Relaxed structures: Fm-3m LiF(100) on Fm-3m CdF2(111)

5 cells of LiF(100) on 3 of CdF2(111), with [001] along [10-1]; the film is strained by −0.4% and −4.1% in the plane and +1.8% along its normal. The learned potential PET-MAD placed the film on the substrate, for up to three pairs of terminations. DFT then relaxed up to 6 Å on each side of the interface, with the rest of the substrate held and the rest of the film rigid, and the same atoms of each slab alone.

The interface (18 Cd, 81 F and 45 Li atoms), relaxed in r2SCAN+rVV10:
144
Lattice="3.8031 0 0 -1.9016 9.8809 0 0 0 50.4" pbc="T T F"
F 0.002 0.004 7.428
F 1.903 3.297 7.428
F 0.002 6.591 7.428
Cd 1.905 1.1 8.206
Cd 0.004 4.394 8.206
Cd 1.905 7.687 8.206
F 0.002 2.197 9.002
F 1.904 5.491 9.002
F 0.002 8.784 9.002
F 1.903 1.099 10.546
F 0.001 4.393 10.546
F 1.903 7.686 10.546
Cd 0.001 2.196 11.308
Cd 1.902 5.489 11.308
Cd 0.001 8.783 11.308
F 3.803 0 12.091
F 1.901 3.293 12.091
F 0 6.587 12.091
F 0 2.196 13.63
F 1.902 5.489 13.63
F 0 8.783 13.63
Cd 0 0 14.406
Cd 1.902 3.294 14.406
Cd 0 6.587 14.406
F 1.902 1.098 15.183
F 0 4.391 15.183
F 1.902 7.685 15.183
F 0 0 16.735
F 1.902 3.294 16.735
F 0 6.587 16.735
Cd 1.902 1.098 17.512
Cd 0 4.391 17.512
Cd 1.902 7.685 17.512
F 0 2.196 18.288
F 1.902 5.489 18.288
F 0 8.783 18.288
F 1.897 1.065 19.833
F -0.002 4.396 19.821
F 1.901 7.711 19.837
Cd -0.004 2.176 20.607
Cd 1.898 5.492 20.572
Cd -0.002 8.795 20.641
F 1.897 3.267 21.314
F -0.005 6.604 21.353
F 3.801 0.003 21.452
F 1.892 5.423 22.849
F -0.003 2.281 22.927
F -0.007 8.769 23.004
Cd 1.898 3.314 23.638
Cd -0.009 6.57 23.65
Cd 1.896 9.865 23.805
F 1.897 1.156 24.377
F -0.009 4.481 24.531
F 1.891 7.495 24.451
F 1.884 9.497 26.191
Li 1.885 7.255 26.379
Li -0.019 5.133 26.504
F -0.017 7.324 26.515
F 1.883 5.251 26.649
Li -0.018 9.385 26.646
Li -0.021 1.417 26.88
F 1.881 1.41 26.949
F -0.021 3.276 26.876
Li 1.881 3.307 26.971
Li -0.02 7.274 28.559
F 1.881 7.33 28.649
F -0.021 5.342 28.742
Li 1.881 5.368 28.673
F -0.021 9.239 28.663
Li 1.88 1.351 28.838
Li -0.022 3.372 28.839
F -0.022 1.313 28.853
F 1.88 3.364 28.863
Li 1.881 9.236 28.877
F 1.879 1.34 30.823
Li -0.023 1.37 30.829
F -0.022 3.347 30.824
Li 1.879 3.371 30.823
Li -0.023 5.347 30.763
F 1.879 5.341 30.794
F -0.022 7.307 30.779
Li 1.879 7.271 30.775
Li -0.023 9.238 30.824
F 1.879 9.249 30.796
F -0.023 1.365 32.826
Li 1.878 1.365 32.826
Li -0.023 3.341 32.826
F 1.878 3.341 32.826
F -0.023 5.318 32.826
Li 1.878 5.318 32.826
Li -0.023 7.294 32.826
F 1.878 7.294 32.826
F -0.023 9.27 32.826
Li 1.878 9.27 32.826
Li -0.023 1.365 34.846
F 1.878 1.365 34.846
F -0.023 3.341 34.846
Li 1.878 3.341 34.846
Li -0.023 5.318 34.846
F 1.878 5.318 34.846
F -0.023 7.294 34.846
Li 1.878 7.294 34.846
Li -0.023 9.27 34.846
F 1.878 9.27 34.846
F -0.023 1.365 36.866
Li 1.878 1.365 36.866
Li -0.023 3.341 36.866
F 1.878 3.341 36.866
F -0.023 5.318 36.866
Li 1.878 5.318 36.866
Li -0.023 7.294 36.866
F 1.878 7.294 36.866
F -0.023 9.27 36.866
Li 1.878 9.27 36.866
Li -0.023 1.365 38.886
F 1.878 1.365 38.886
F -0.023 3.341 38.886
Li 1.878 3.341 38.886
Li -0.023 5.318 38.886
F 1.878 5.318 38.886
F -0.023 7.294 38.886
Li 1.878 7.294 38.886
Li -0.023 9.27 38.886
F 1.878 9.27 38.886
F -0.021 1.365 40.91
Li 1.88 1.366 40.917
Li -0.021 3.342 40.917
F 1.88 3.341 40.91
F -0.021 5.317 40.91
Li 1.88 5.319 40.917
Li -0.021 7.295 40.917
F 1.88 7.293 40.91
F -0.021 9.27 40.91
Li 1.88 9.271 40.917
Li -0.02 1.363 42.883
Li 1.881 3.339 42.883
Li -0.02 5.316 42.883
Li 1.881 7.292 42.883
Li -0.02 9.268 42.883
F 1.881 1.365 42.965
F -0.02 3.341 42.965
F 1.881 5.318 42.965
F -0.02 7.294 42.965
F 1.881 9.27 42.965

The strained slab of Fm-3m LiF(100) alone (45 F and 45 Li atoms), relaxed in r2SCAN+rVV10:
90
Lattice="3.8031 0 0 -1.9016 9.8809 0 0 0 30.24" pbc="T T F"
F 1.876 1.364 7.015
F -0.026 3.34 7.015
F 1.876 5.316 7.015
F -0.026 7.293 7.015
F 1.876 9.269 7.016
Li -0.025 1.363 7.074
Li 1.876 3.338 7.075
Li -0.025 5.315 7.074
Li 1.876 7.292 7.074
Li -0.025 9.268 7.075
Li 1.876 1.364 9.049
Li -0.026 3.339 9.047
Li 1.876 5.316 9.043
Li -0.026 7.292 9.047
Li 1.875 9.268 9.046
F -0.026 1.364 9.058
F 1.876 3.341 9.058
F -0.026 5.317 9.058
F 1.876 7.293 9.058
F -0.026 9.269 9.058
Li -0.027 1.364 11.08
F 1.875 1.365 11.079
F -0.027 3.341 11.079
Li 1.874 3.342 11.08
Li -0.027 5.317 11.078
F 1.875 5.317 11.079
F -0.027 7.293 11.079
Li 1.875 7.292 11.08
Li -0.027 9.269 11.079
F 1.875 9.27 11.079
F -0.028 1.366 13.101
Li 1.874 1.366 13.101
Li -0.028 3.342 13.101
F 1.874 3.342 13.101
F -0.028 5.318 13.101
Li 1.874 5.318 13.101
Li -0.028 7.294 13.101
F 1.874 7.294 13.101
F -0.028 9.27 13.101
Li 1.874 9.27 13.101
Li -0.028 1.366 15.121
F 1.874 1.366 15.121
F -0.028 3.342 15.121
Li 1.874 3.342 15.121
Li -0.028 5.318 15.121
F 1.874 5.318 15.121
F -0.028 7.294 15.121
Li 1.874 7.294 15.121
Li -0.028 9.27 15.121
F 1.874 9.27 15.121
F -0.028 1.366 17.141
Li 1.874 1.366 17.141
Li -0.028 3.342 17.141
F 1.874 3.342 17.141
F -0.028 5.318 17.141
Li 1.874 5.318 17.141
Li -0.028 7.294 17.141
F 1.874 7.294 17.141
F -0.028 9.27 17.141
Li 1.874 9.27 17.141
Li -0.028 1.366 19.161
F 1.874 1.366 19.161
F -0.028 3.342 19.161
Li 1.874 3.342 19.161
Li -0.028 5.318 19.161
F 1.874 5.318 19.161
F -0.028 7.294 19.161
Li 1.874 7.294 19.161
Li -0.028 9.27 19.161
F 1.874 9.27 19.161
F -0.026 1.365 21.185
Li 1.876 1.367 21.192
Li -0.026 3.343 21.192
F 1.876 3.341 21.185
F -0.026 5.318 21.185
Li 1.876 5.319 21.192
Li -0.025 7.295 21.192
F 1.876 7.294 21.185
F -0.026 9.27 21.185
Li 1.876 9.271 21.192
Li -0.025 1.364 23.159
F 1.877 1.366 23.24
F -0.024 3.342 23.24
Li 1.877 3.34 23.159
Li -0.025 5.316 23.159
F 1.877 5.318 23.24
F -0.025 7.294 23.24
Li 1.877 7.292 23.159
Li -0.025 9.268 23.159
F 1.877 9.27 23.24
